Relaxed structures: V5B2Ge

In V5B2Ge, one Ge atom in 4 was replaced by Zn or Ga. All runs used one cell of 32 atoms, in which the atoms and the lattice relaxed.

V5B2Ge (Fmmm), relaxed in r2SCAN (our DFT code):
{"group": "Fmmm", "cell": {"a": 8.183, "b": 8.185, "c": 10.816}, "sites": [["B", "8g", 0.1162, 0, 0], ["B", "8h", 0, 0.1161, 0.5], ["Ge", "8f", 0.25, 0.25, 0.25], ["V", "8e", 0.25, 0.25, 0], ["V", "16m", 0, 0.1683, 0.1347], ["V", "16n", 0.1684, 0, 0.3652]]}

V5B2Ge (started in Fmmm), relaxed in PBEsol (our DFT code) (doubtful: it relaxed to a cell whose proportions differ from the given one's by over 8%):
{"group": "I4/mcm", "cell": {"a": 5.757, "c": 10.764}, "sites": [["B", "8h", 0.1166, 0.3834, 0], ["Ge", "4a", 0, 0, 0.25], ["V", "4c", 0, 0, 0], ["V", "16l", 0.1683, 0.3317, 0.3653]]}

V5B2Ge (started in Fmmm), relaxed in GAM (VASP):
{"group": "I4/mcm", "cell": {"a": 5.749, "c": 10.736}, "sites": [["B", "8h", 0.119, 0.381, 0], ["Ge", "4a", 0, 0, 0.25], ["V", "4c", 0, 0, 0], ["V", "16l", 0.1668, 0.3332, 0.3643]]}

V5B2Ge (Fmmm), relaxed in HSE06 (our DFT code):
{"group": "Fmmm", "cell": {"a": 8.134, "b": 8.14, "c": 10.736}, "sites": [["B", "8g", 0.1164, 0, 0], ["B", "8h", 0, 0.1163, 0.5], ["Ge", "8f", 0.25, 0.25, 0.25], ["V", "8e", 0.25, 0.25, 0], ["V", "16m", 0, 0.1682, 0.135], ["V", "16n", 0.1682, 0, 0.3648]]}

Zn substituting for Ge in V5B2Ge (Fmmm), 1 in 4, relaxed in r2SCAN (our DFT code):
{"group": "C222", "cell": {"a": 8.187, "b": 10.826, "c": 8.186}, "sites": [["B", "4k", 0.25, 0.25, 0.6339], ["B", "4k", 0.25, 0.25, 0.866], ["B", "8l", 0.1339, 0.2499, 0.2499], ["Ge", "2a", 0, 0, 0], ["Ge", "2c", 0, 0.5, 0.5], ["Ge", "2d", 0, 0, 0.5], ["V", "4g", 0, 0.25, 0], ["V", "4h", 0, 0.2499, 0.5], ["V", "8l", 0.0805, 0.384, 0.7495], ["V", "8l", 0.0811, 0.1159, 0.75], ["V", "8l", 0.2497, 0.1164, 0.0801], ["V", "8l", 0.2497, 0.3845, 0.4186], ["Zn", "2b", 0, 0.5, 0]]}

Zn substituting for Ge in V5B2Ge (Fmmm), 1 in 4, relaxed in PBEsol (our DFT code) (doubtful: it relaxed to a cell whose proportions differ from the given one's by over 8%):
{"group": "C222", "cell": {"a": 8.144, "b": 10.774, "c": 8.143}, "sites": [["B", "4k", 0.25, 0.25, 0.6334], ["B", "4k", 0.25, 0.25, 0.8664], ["B", "8l", 0.1335, 0.25, 0.25], ["Ge", "2a", 0, 0, 0], ["Ge", "2c", 0, 0.5, 0.5], ["Ge", "2d", 0, 0, 0.5], ["V", "4g", 0, 0.2503, 0], ["V", "4h", 0, 0.2499, 0.5], ["V", "8l", 0.0806, 0.3841, 0.7494], ["V", "8l", 0.0812, 0.1159, 0.75], ["V", "8l", 0.2496, 0.1164, 0.0802], ["V", "8l", 0.2498, 0.3845, 0.4185], ["Zn", "2b", 0, 0.5, 0]]}

Zn substituting for Ge in V5B2Ge (Fmmm), 1 in 4, relaxed in GAM (VASP):
{"group": "C222", "cell": {"a": 8.136, "b": 10.771, "c": 8.137}, "sites": [["B", "4k", 0.25, 0.25, 0.6307], ["B", "4k", 0.25, 0.25, 0.8686], ["B", "8l", 0.131, 0.2499, 0.2501], ["Ge", "2a", 0, 0, 0], ["Ge", "2c", 0, 0.5, 0.5], ["Ge", "2d", 0, 0, 0.5], ["V", "4g", 0, 0.2497, 0], ["V", "4h", 0, 0.2499, 0.5], ["V", "8l", 0.0827, 0.3846, 0.7487], ["V", "8l", 0.0832, 0.1148, 0.7499], ["V", "8l", 0.2491, 0.1158, 0.0824], ["V", "8l", 0.2498, 0.3855, 0.4166], ["Zn", "2b", 0, 0.5, 0]]}

Zn substituting for Ge in V5B2Ge (Fmmm), 1 in 4, relaxed in HSE06 (our DFT code):
{"group": "C222", "cell": {"a": 8.145, "b": 10.753, "c": 8.142}, "sites": [["B", "4k", 0.25, 0.25, 0.6337], ["B", "4k", 0.25, 0.25, 0.8665], ["B", "8l", 0.1336, 0.2499, 0.2499], ["Ge", "2a", 0, 0, 0], ["Ge", "2c", 0, 0.5, 0.5], ["Ge", "2d", 0, 0, 0.5], ["V", "4g", 0, 0.2497, 0], ["V", "4h", 0, 0.2499, 0.5], ["V", "8l", 0.0805, 0.3838, 0.749], ["V", "8l", 0.0811, 0.1159, 0.7499], ["V", "8l", 0.2494, 0.1167, 0.0802], ["V", "8l", 0.2497, 0.3847, 0.4186], ["Zn", "2b", 0, 0.5, 0]]}

Ga substituting for Ge in V5B2Ge (Fmmm), 1 in 4, relaxed in r2SCAN (our DFT code):
{"group": "C222", "cell": {"a": 8.189, "b": 10.83, "c": 8.187}, "sites": [["B", "4k", 0.25, 0.25, 0.6338], ["B", "4k", 0.25, 0.25, 0.8661], ["B", "8l", 0.1339, 0.2501, 0.2501], ["Ga", "2b", 0, 0.5, 0], ["Ge", "2a", 0, 0, 0], ["Ge", "2c", 0, 0.5, 0.5], ["Ge", "2d", 0, 0, 0.5], ["V", "4g", 0, 0.2501, 0], ["V", "4h", 0, 0.2499, 0.5], ["V", "8l", 0.0812, 0.3841, 0.7493], ["V", "8l", 0.0813, 0.1157, 0.75], ["V", "8l", 0.2495, 0.1161, 0.081], ["V", "8l", 0.2499, 0.3845, 0.4186]]}

Ga substituting for Ge in V5B2Ge (Fmmm), 1 in 4, relaxed in PBEsol (our DFT code) (doubtful: it relaxed to a cell whose proportions differ from the given one's by over 8%):
{"group": "C222", "cell": {"a": 8.146, "b": 10.779, "c": 8.145}, "sites": [["B", "4k", 0.25, 0.25, 0.6333], ["B", "4k", 0.25, 0.25, 0.8665], ["B", "8l", 0.1334, 0.2501, 0.2501], ["Ga", "2b", 0, 0.5, 0], ["Ge", "2a", 0, 0, 0], ["Ge", "2c", 0, 0.5, 0.5], ["Ge", "2d", 0, 0, 0.5], ["V", "4g", 0, 0.2502, 0], ["V", "4h", 0, 0.2499, 0.5], ["V", "8l", 0.0813, 0.3841, 0.7492], ["V", "8l", 0.0814, 0.1157, 0.75], ["V", "8l", 0.2494, 0.1161, 0.0811], ["V", "8l", 0.2499, 0.3845, 0.4185]]}

Ga substituting for Ge in V5B2Ge (Fmmm), 1 in 4, relaxed in GAM (VASP):
{"group": "C222", "cell": {"a": 8.138, "b": 10.77, "c": 8.138}, "sites": [["B", "4k", 0.25, 0.25, 0.6308], ["B", "4k", 0.25, 0.25, 0.8687], ["B", "8l", 0.131, 0.2501, 0.2502], ["Ga", "2b", 0, 0.5, 0], ["Ge", "2a", 0, 0, 0], ["Ge", "2c", 0, 0.5, 0.5], ["Ge", "2d", 0, 0, 0.5], ["V", "4g", 0, 0.2498, 0], ["V", "4h", 0, 0.2499, 0.5], ["V", "8l", 0.0832, 0.1147, 0.7499], ["V", "8l", 0.0832, 0.3847, 0.7487], ["V", "8l", 0.2489, 0.1154, 0.083], ["V", "8l", 0.2499, 0.3855, 0.4168]]}

Ga substituting for Ge in V5B2Ge (Fmmm), 1 in 4, relaxed in HSE06 (our DFT code):
{"group": "C222", "cell": {"a": 8.147, "b": 10.75, "c": 8.142}, "sites": [["B", "4k", 0.25, 0.25, 0.6336], ["B", "4k", 0.25, 0.25, 0.8664], ["B", "8l", 0.1336, 0.25, 0.2501], ["Ga", "2b", 0, 0.5, 0], ["Ge", "2a", 0, 0, 0], ["Ge", "2c", 0, 0.5, 0.5], ["Ge", "2d", 0, 0, 0.5], ["V", "4g", 0, 0.25, 0], ["V", "4h", 0, 0.2499, 0.5], ["V", "8l", 0.0812, 0.3841, 0.7491], ["V", "8l", 0.0813, 0.1155, 0.7499], ["V", "8l", 0.2493, 0.116, 0.0812], ["V", "8l", 0.2499, 0.3849, 0.4185]]}
